Relaxed structures: Bi3InTe6

In Bi3InTe6, one Te atom in 18 (site 6 of 6) was replaced by Sb or I. All runs used one cell of 30 atoms, in which the atoms and the lattice relaxed.

Bi3InTe6 (Cm), relaxed in rVV10:
{"group": "Cm", "cell": {"a": 7.711, "b": 4.491, "c": 20.55, "beta": 95.07}, "sites": [["Bi", "2a", 0.009, 0.5, 0.4917], ["Bi", "2a", 0.3929, 0.5, 0.6947], ["Bi", "2a", 0.4932, 0.5, 0.998], ["In", "2a", 0.4175, 0, 0.1995], ["Te", "2a", 0.0782, 0.5, 0.7804], ["Te", "2a", 0.1031, 0, 0.2704], ["Te", "2a", 0.1693, 0.5, 0.0986], ["Te", "2a", 0.2007, 0, 0.5935], ["Te", "2a", 0.2943, 0, 0.9121], ["Te", "2a", 0.3235, 0.5, 0.4064]]}

Bi3InTe6 (Cm), relaxed in r2SCAN+D3(BJ):
{"group": "Cm", "cell": {"a": 7.526, "b": 4.371, "c": 20.859, "beta": 96.11}, "sites": [["Bi", "2a", 0.0009, 0, 0.0014], ["Bi", "2a", 0.0018, 0.5, 0.4939], ["Bi", "2a", 0.3931, 0.5, 0.6922], ["In", "2a", 0.4066, 0, 0.1943], ["Te", "2a", 0.0837, 0.5, 0.7757], ["Te", "2a", 0.0938, 0, 0.2637], ["Te", "2a", 0.1891, 0.5, 0.1013], ["Te", "2a", 0.1976, 0, 0.5937], ["Te", "2a", 0.304, 0, 0.9184], ["Te", "2a", 0.3112, 0.5, 0.4109]]}

Sb substituting for Te (site 6 of 6) in Bi3InTe6 (Cm), 1 in 18, relaxed in rVV10:
30
Lattice="-0.0236 7.8117 -0.0946 6.7533 -3.9263 -0.0946 -1.8192 -1.0503 -20.1314" pbc="T T T"
Te -1.607 4.289 -18.251
Te 2.938 -3.512 -18.24
Te 0.686 0.387 -18.24
In 0.22 5.344 -16.224
In 4.586 -2.492 -16.016
In 2.394 1.305 -16.016
Te 4.682 2.682 -14.843
Te 0.17 2.727 -14.749
Sb 2.413 -1.215 -14.584
Te 4.51 -0.005 -12.15
Te 2.298 3.957 -12.142
Te 0.082 0.025 -12.048
Bi 4.595 -2.559 -10.36
Bi 2.34 1.346 -10.36
Bi 0.104 5.277 -10.372
Te 4.629 2.671 -8.365
Te 2.385 -1.231 -8.301
Te 0.133 2.687 -8.27
Bi 4.67 0.088 -6.258
Bi 2.41 3.984 -6.262
Bi 0.161 0.109 -6.168
Te 4.72 -2.493 -4.49
Te 2.46 1.422 -4.49
Te 0.204 5.335 -4.487
Te 2.398 -1.224 -1.853
Te 4.637 2.681 -1.93
Te 0.146 2.689 -1.835
Bi 4.576 0.034 -0.136
Bi 2.322 3.962 -0.145
Bi 0.098 0.044 -0.05

Sb substituting for Te (site 6 of 6) in Bi3InTe6 (Cm), 1 in 18, relaxed in HSE06+D3(BJ) (doubtful):
30
Lattice="-0.0019 7.4615 0.0061 6.4609 -3.7324 0.0061 -2.1845 -1.2612 -19.4863" pbc="T T T"
Bi 2.124 -1.261 -19.474
Bi -0.029 2.47 -19.444
Bi 4.277 2.47 -19.438
Te -0.067 -0.002 -17.44
Te 4.312 0.002 -17.449
Te 2.117 3.673 -17.434
In 4.327 -2.507 -15.56
In 2.147 1.269 -15.56
In -0.044 4.95 -15.547
Sb 2.153 -1.245 -14.222
Te -0.007 2.474 -14.132
Te 4.291 2.487 -14.126
Te 4.22 -0.051 -11.732
Te 0.04 -0.047 -11.711
Te 2.132 3.788 -11.705
Bi 4.295 -2.497 -9.996
Bi 2.139 1.237 -9.996
Bi -0.032 4.957 -9.995
Te 2.129 -1.258 -8.008
Te -0.016 2.475 -7.952
Te 4.287 2.479 -7.946
Bi -0.021 -0.007 -5.962
Bi 4.297 -0.007 -5.963
Bi 2.136 3.716 -5.956
Te 4.292 -2.501 -4.237
Te 2.134 1.236 -4.237
Te -0.021 4.963 -4.237
Te 2.156 -1.243 -1.69
Te -0.012 2.497 -1.691
Te 4.309 2.471 -1.685

I substituting for Te (site 6 of 6) in Bi3InTe6 (Cm), 1 in 18, relaxed in rVV10:
30
Lattice="0.021 7.7232 -0.0172 6.699 -3.8434 -0.0172 -2.1615 -1.2479 -20.548" pbc="T T T"
Te 0.18 -0.002 -18.487
Te 4.463 0.007 -18.528
Te 2.335 4.025 -18.504
In -0.097 5.085 -16.661
In 4.698 -2.642 -16.639
In 2.287 1.534 -16.639
I 2.299 -1.243 -15.04
Te 0.052 2.627 -14.982
Te 4.548 2.599 -14.999
Te 0.022 0.023 -12.169
Te 4.516 0.037 -12.183
Te 2.277 3.875 -12.186
Bi 4.499 -2.541 -10.435
Bi 2.275 1.312 -10.435
Bi 0.049 5.169 -10.432
Te 2.261 -1.265 -8.323
Te 0.044 2.592 -8.327
Te 4.513 2.61 -8.344
Bi 0.033 0.017 -6.255
Bi 4.507 0.032 -6.291
Bi 2.278 3.888 -6.272
Te 4.498 -2.528 -4.509
Te 2.286 1.304 -4.509
Te 0.039 5.163 -4.508
Te 2.177 -1.314 -1.804
Te 0.061 2.547 -1.798
Te 4.483 2.647 -1.815
Bi 4.462 0.006 -0.159
Bi 2.235 3.865 -0.025
Bi 6.712 3.871 -0.042

I substituting for Te (site 6 of 6) in Bi3InTe6 (Cm), 1 in 18, relaxed in r2SCAN+D3(BJ):
30
Lattice="0.0234 7.5441 -0.0136 6.5451 -3.7518 -0.0136 -2.1301 -1.2298 -20.8118" pbc="T T T"
Bi 0.053 2.545 -20.784
Bi 4.428 2.553 -20.797
Te 0.156 -0.015 -18.717
Te 4.326 -0.012 -18.748
Te 2.262 3.921 -18.731
In 4.576 -2.578 -16.919
In 2.229 1.486 -16.919
In -0.105 4.96 -16.942
I 2.243 -1.215 -15.343
Te 4.429 2.542 -15.33
Te 0.045 2.551 -15.316
Te 0.025 0.018 -12.209
Te 4.404 0.032 -12.221
Te 2.225 3.792 -12.223
Bi 4.391 -2.483 -10.499
Bi 2.219 1.279 -10.499
Bi 0.045 5.047 -10.498
Te 2.204 -1.238 -8.424
Te 0.039 2.528 -8.424
Te 4.406 2.549 -8.437
Bi 0.026 0.015 -6.376
Bi 4.399 0.029 -6.409
Bi 2.223 3.794 -6.389
Te 4.388 -2.473 -4.658
Te 2.226 1.272 -4.658
Te 0.031 5.038 -4.658
Te 2.109 -1.293 -1.73
Te 0.071 2.479 -1.715
Te 4.38 2.601 -1.729
Bi 4.352 0.003 -0.11

I substituting for Te (site 6 of 6) in Bi3InTe6 (Cm), 1 in 18, relaxed in HSE06+D3(BJ) (doubtful):
30
Lattice="0.0338 7.4054 -0.0059 6.4302 -3.6734 -0.0059 -2.1286 -1.2289 -19.9773" pbc="T T T"
Te 0.08 -0.029 -17.964
Te 4.233 -0.018 -17.961
Te 2.181 3.796 -17.97
In 4.459 -2.508 -16.179
In 2.19 1.423 -16.179
In -0.098 4.867 -16.204
I 2.18 -1.204 -14.627
Te 0.045 2.49 -14.583
Te 4.345 2.506 -14.589
Te 0.016 0.017 -11.837
Te 4.327 0.036 -11.844
Te 2.189 3.718 -11.843
Bi 4.3 -2.439 -10.123
Bi 2.17 1.25 -10.123
Bi 0.04 4.947 -10.123
Te 2.152 -1.22 -8.082
Te 0.027 2.475 -8.082
Te 4.323 2.498 -8.088
Bi 0.002 0.004 -6.072
Bi 4.304 0.023 -6.092
Bi 2.17 3.712 -6.078
Te 4.286 -2.44 -4.343
Te 2.162 1.239 -4.343
Te 0.016 4.933 -4.343
Te 2.108 -1.245 -1.767
Te 0.047 2.447 -1.765
Te 4.309 2.53 -1.771
Bi 4.285 0.012 -0.13
Bi 2.16 3.705 -0.019
Bi 6.454 3.73 -0.025
